Relaxed surfaces of BaO (Fm-3m)

Miller indices refer to the conventional cell with roughly a = 5.6 Å. A slab's termination, or an adsorbate's site, needn't be the most stable one. Unless it was free, the lattice is the bulk crystal's, which may come from another functional.

A (100) slab (12 Ba and 12 O atoms), relaxed in r2SCAN:
24
Lattice="7.8404 0 0 0 7.8404 0 0 0 21.344" pbc="T T F"
Ba 0.012 -0.001 6.69
Ba 3.915 3.924 6.688
Ba 7.831 3.916 6.686
Ba 3.928 7.837 6.686
O 1.954 1.954 6.784
O 5.872 1.977 6.783
O 1.954 5.894 6.781
O 5.87 5.872 6.782
O 7.838 0.004 9.416
Ba 1.962 1.96 9.419
Ba 5.876 1.959 9.42
O 0.011 3.919 9.422
O 3.916 3.921 9.431
Ba 1.957 5.884 9.422
Ba 5.884 5.879 9.421
O 3.932 7.835 9.415
O 1.946 1.958 12.061
O 5.877 1.967 12.055
Ba 3.916 3.916 12.145
O 1.959 5.892 12.054
O 5.87 5.883 12.059
Ba 0.006 0.009 12.152
Ba 7.837 3.921 12.154
Ba 3.926 7.83 12.158

A (100) slab with H2O added as an adsorbate (12 Ba, 2 H and 13 O atoms), relaxed in r2SCAN with the first 8 atoms held:
27
Lattice="7.8404 0 0 0 7.8404 0 0 0 21.344" pbc="T T F"
Ba 0.012 -0.001 6.69
Ba 3.915 3.924 6.688
Ba 7.831 3.916 6.686
Ba 3.928 7.837 6.686
O 1.954 1.954 6.784
O 5.872 1.977 6.783
O 1.954 5.894 6.781
O 5.87 5.872 6.782
O 7.833 0.018 9.381
Ba 1.99 1.956 9.388
Ba 5.854 1.964 9.39
O 0.012 3.899 9.385
O 3.91 3.943 9.428
Ba 1.951 5.883 9.444
Ba 5.89 5.875 9.443
O 3.934 7.814 9.424
O 1.998 1.95 12.028
O 5.831 1.989 12.03
Ba 0.008 0.132 12.121
Ba 0.007 3.788 12.123
O 1.915 5.927 12.127
O 5.874 5.865 12.121
Ba 3.926 0 12.201
Ba 3.918 3.911 12.203
H 0.757 5.894 13.439
H 6.939 5.874 13.367
O 7.754 5.879 13.997

A (100) slab with H2O added as an adsorbate (12 Ba, 2 H and 13 O atoms), relaxed in r2SCAN with the first 8 atoms held:
27
Lattice="7.8404 0 0 0 7.8404 0 0 0 21.344" pbc="T T F"
Ba 0.012 -0.001 6.69
Ba 3.915 3.924 6.688
Ba 7.831 3.916 6.686
Ba 3.928 7.837 6.686
O 1.954 1.954 6.784
O 5.872 1.977 6.783
O 1.954 5.894 6.781
O 5.87 5.872 6.782
O 3.921 0.02 9.375
Ba 1.986 1.959 9.41
Ba 5.873 1.953 9.378
O 3.94 3.884 9.356
O 7.815 3.958 9.41
Ba 2.008 5.862 9.402
Ba 5.843 5.879 9.445
O 0.024 7.812 9.442
O 6.004 1.971 12.034
O 1.757 2.125 11.985
Ba 0.009 4.028 12.101
O 1.977 5.877 12.114
O 5.812 6.006 12.092
Ba 0.113 7.824 12.135
Ba 3.919 7.735 12.321
Ba 3.77 3.842 12.373
H 5.669 1.939 12.967
O 4.464 1.884 14.123
H 4.563 1.855 15.075

A (100) slab (12 Ba and 12 O atoms), relaxed in r2SCAN with the first 8 atoms held:
24
Lattice="7.8404 0 0 0 7.8404 0 0 0 21.344" pbc="T T F"
Ba 0.012 -0.001 6.69
Ba 3.915 3.924 6.688
Ba 7.831 3.916 6.686
Ba 3.928 7.837 6.686
O 1.954 1.954 6.784
O 5.872 1.977 6.783
O 1.954 5.894 6.781
O 5.87 5.872 6.782
Ba 1.971 1.95 9.417
Ba 5.89 1.951 9.418
O 0.008 3.912 9.413
O 3.922 3.915 9.421
Ba 1.969 5.87 9.42
Ba 5.892 5.869 9.418
O 0.004 7.834 9.412
O 3.93 7.832 9.413
O 1.852 2.059 12.06
O 5.773 2.076 12.058
O 1.846 5.987 12.056
O 5.769 5.994 12.059
Ba 3.941 7.821 12.15
Ba 0.022 3.896 12.154
Ba 3.941 3.899 12.15
Ba 0.021 7.818 12.153

A (100) slab with NH3 added as an adsorbate (12 Ba, 3 H, 1 N and 12 O atoms), relaxed in r2SCAN with the first 8 atoms held:
28
Lattice="7.8404 0 0 0 7.8404 0 0 0 21.344" pbc="T T F"
Ba 0.012 -0.001 6.69
Ba 3.915 3.924 6.688
Ba 7.831 3.916 6.686
Ba 3.928 7.837 6.686
O 1.954 1.954 6.784
O 5.872 1.977 6.783
O 1.954 5.894 6.781
O 5.87 5.872 6.782
O 7.839 0.002 9.441
Ba 1.973 1.949 9.419
Ba 5.869 1.948 9.438
O 0.005 3.917 9.412
O 3.919 3.919 9.446
Ba 1.97 5.887 9.415
Ba 5.874 5.885 9.42
O 3.932 7.839 9.362
Ba 0.013 0 12.144
O 1.964 1.961 12.061
O 5.94 2.024 12.115
Ba 0.02 3.937 12.135
Ba 3.921 3.92 12.148
O 1.975 5.906 12.064
O 5.876 5.886 12.062
Ba 3.884 7.793 12.261
H 5.615 1.628 13.863
N 5.182 1.178 14.71
H 5.903 0.709 15.245
H 4.814 1.902 15.315

A (100) slab with NH3 added as an adsorbate (12 Ba, 3 H, 1 N and 12 O atoms), relaxed in r2SCAN with the first 8 atoms held:
28
Lattice="7.8404 0 0 0 7.8404 0 0 0 21.344" pbc="T T F"
Ba 0.012 -0.001 6.69
Ba 3.915 3.924 6.688
Ba 7.831 3.916 6.686
Ba 3.928 7.837 6.686
O 1.954 1.954 6.784
O 5.872 1.977 6.783
O 1.954 5.894 6.781
O 5.87 5.872 6.782
O 3.922 0.002 9.428
Ba 1.958 1.98 9.416
Ba 5.861 1.979 9.425
O 3.923 3.916 9.365
O 7.837 3.92 9.427
Ba 1.957 5.883 9.403
Ba 5.86 5.883 9.418
O 0.004 7.835 9.406
O 2.067 1.859 12.041
O 5.979 5.767 12.044
Ba 3.894 0.021 12.127
O 6.023 1.821 12.109
Ba 7.823 3.947 12.123
O 2.043 5.803 12.069
Ba 0.013 7.829 12.14
Ba 3.865 3.976 12.248
H 5.623 2.254 13.783
N 5.187 2.695 14.64
H 4.815 1.959 15.231
H 5.916 3.141 15.187

A (100) slab with NH3 added as an adsorbate (12 Ba, 3 H, 1 N and 12 O atoms), relaxed in r2SCAN with the first 8 atoms held:
28
Lattice="7.8404 0 0 0 7.8404 0 0 0 21.344" pbc="T T F"
Ba 0.012 -0.001 6.69
Ba 3.915 3.924 6.688
Ba 7.831 3.916 6.686
Ba 3.928 7.837 6.686
O 1.954 1.954 6.784
O 5.872 1.977 6.783
O 1.954 5.894 6.781
O 5.87 5.872 6.782
O 7.811 0.022 9.348
O 3.945 0.002 9.368
Ba 1.962 1.933 9.435
Ba 5.875 1.953 9.383
O 0.024 3.905 9.427
O 3.896 3.935 9.443
Ba 1.951 5.918 9.396
Ba 5.882 5.904 9.423
O 5.969 5.681 12.012
O 2.023 1.849 12.071
O 5.89 2.055 12.071
Ba 0.067 3.957 12.12
O 1.966 5.864 12.097
Ba 3.88 3.999 12.155
Ba 0.021 7.754 12.336
Ba 3.826 7.804 12.287
H 5.867 1.605 12.955
N 5.849 0.424 14.267
H 5.821 7.289 14.567
H 5.828 0.946 15.14
